Relaxed structures: HfSe3 on PbBi2Te4

In the stack, the two sheets are strained by up to about 3% to share a cell.

The stack (Bi20Hf18Pb10Se54Te40), relaxed in r2SCAN+rVV10:
142
Lattice="12.0699 0 0 -5.1724 14.5599 0 0 0 35.0758" pbc="T T F"
Te 9.458 0.502 7.048
Te 1.7 1.958 7.049
Te 6.01 3.413 7.048
Te 10.323 4.869 7.049
Te 2.563 6.326 7.048
Te 6.873 7.781 7.047
Te -0.884 9.238 7.048
Te 3.425 10.693 7.048
Te 7.737 12.15 7.049
Te -0.024 13.606 7.048
Bi 6.895 0.973 8.694
Bi 11.204 2.429 8.693
Bi 3.445 3.886 8.694
Bi 7.755 5.342 8.694
Bi -0.002 6.799 8.695
Bi 4.307 8.254 8.695
Bi 8.616 9.708 8.695
Bi 0.858 11.164 8.696
Bi 5.168 12.619 8.694
Bi -2.588 14.076 8.694
Te 12.067 0.003 10.717
Te 4.306 1.459 10.719
Te 8.617 2.915 10.718
Te 0.859 4.369 10.718
Te 5.17 5.825 10.716
Te 9.482 7.28 10.715
Te 1.723 8.737 10.714
Te 6.033 10.194 10.713
Te -1.725 11.65 10.715
Te 2.583 13.107 10.715
Pb 9.485 0.484 12.664
Pb 1.726 1.941 12.662
Pb 6.036 3.399 12.664
Pb -1.724 4.855 12.664
Pb 2.586 6.312 12.666
Pb 6.897 7.768 12.668
Pb -0.863 9.222 12.669
Pb 3.448 10.676 12.67
Pb -4.31 12.131 12.667
Pb 0.001 13.587 12.666
Te 6.897 0.97 14.618
Te 11.205 2.424 14.62
Te 3.448 3.884 14.621
Te 7.76 5.34 14.62
Te 0.004 6.795 14.617
Te 4.316 8.253 14.612
Te -3.443 9.701 14.609
Te 0.868 11.156 14.61
Te 5.178 12.613 14.611
Te -2.584 14.068 14.615
Bi 4.316 1.457 16.625
Bi 8.63 2.917 16.637
Bi 0.86 4.376 16.64
Bi 5.173 5.829 16.64
Bi 1.727 8.729 16.645
Bi 6.044 10.184 16.644
Bi -1.721 11.64 16.635
Bi 2.597 13.095 16.622
Bi -5.165 14.555 16.628
Bi -2.586 7.278 16.651
Te 9.505 0.462 18.269
Te 1.739 1.931 18.271
Te 6.043 3.391 18.275
Te -1.713 4.845 18.301
Te 2.6 6.295 18.297
Te 6.921 7.747 18.306
Te -0.826 9.203 18.299
Te 3.49 10.658 18.286
Te -4.273 12.115 18.287
Te 0.032 13.566 18.262
Se 9.751 1.038 21.941
Se 2.006 1.557 21.945
Se 6.514 2.65 21.916
Se 10.812 3.149 21.864
Se 3.256 4.285 21.851
Se 7.539 4.778 21.853
Se -0.006 5.898 21.866
Se 4.293 6.407 21.878
Se 8.811 7.517 21.865
Se 1.03 8.02 21.858
Se 5.536 9.144 21.864
Se -2.239 9.648 21.888
Se 2.272 10.75 21.904
Se 6.582 11.262 21.891
Se -0.967 12.375 21.873
Se 3.323 12.865 21.85
Se -4.228 14.007 21.858
Se 0.068 14.498 21.907
Hf -0.158 1.298 23.533
Hf 8.662 2.929 23.526
Hf 5.398 4.533 23.511
Hf 2.141 6.151 23.504
Hf -1.117 7.772 23.507
Hf 7.686 9.381 23.512
Hf 4.431 11.007 23.515
Hf 1.178 12.626 23.519
Hf -2.082 14.228 23.527
Se 7.505 0.49 24.494
Se 4.245 2.106 24.493
Se 0.989 3.729 24.489
Se 9.804 5.348 24.486
Se 6.544 6.958 24.484
Se 3.288 8.578 24.485
Se 0.029 10.196 24.487
Se -3.23 11.811 24.488
Se 5.586 13.431 24.491
Se 1.468 0.484 25.516
Se 10.281 2.113 25.516
Se 7.022 3.73 25.507
Se 3.765 5.343 25.497
Se 0.511 6.962 25.495
Se -2.748 8.578 25.499
Se 6.064 10.195 25.501
Se 2.81 11.816 25.506
Se -0.447 13.428 25.511
Hf 5.874 1.299 26.48
Hf 2.618 2.917 26.478
Hf -0.639 4.537 26.477
Hf 8.173 6.153 26.475
Hf 4.916 7.77 26.474
Hf 1.659 9.387 26.474
Hf -1.599 11.005 26.477
Hf 7.215 12.622 26.479
Hf 3.958 14.24 26.481
Se 3.726 1.05 28.114
Se 8.022 1.55 28.113
Se 0.468 2.667 28.111
Se 4.767 3.169 28.113
Se 9.281 4.287 28.112
Se 1.51 4.786 28.112
Se 6.024 5.903 28.11
Se -1.749 6.406 28.111
Se 2.765 7.518 28.109
Se 7.066 8.022 28.109
Se -0.491 9.137 28.11
Se 3.808 9.636 28.112
Se -3.747 10.753 28.112
Se 0.553 11.255 28.111
Se 5.066 12.37 28.113
Se -2.706 12.872 28.114
Se 1.808 13.991 28.115
Se 6.107 14.489 28.115
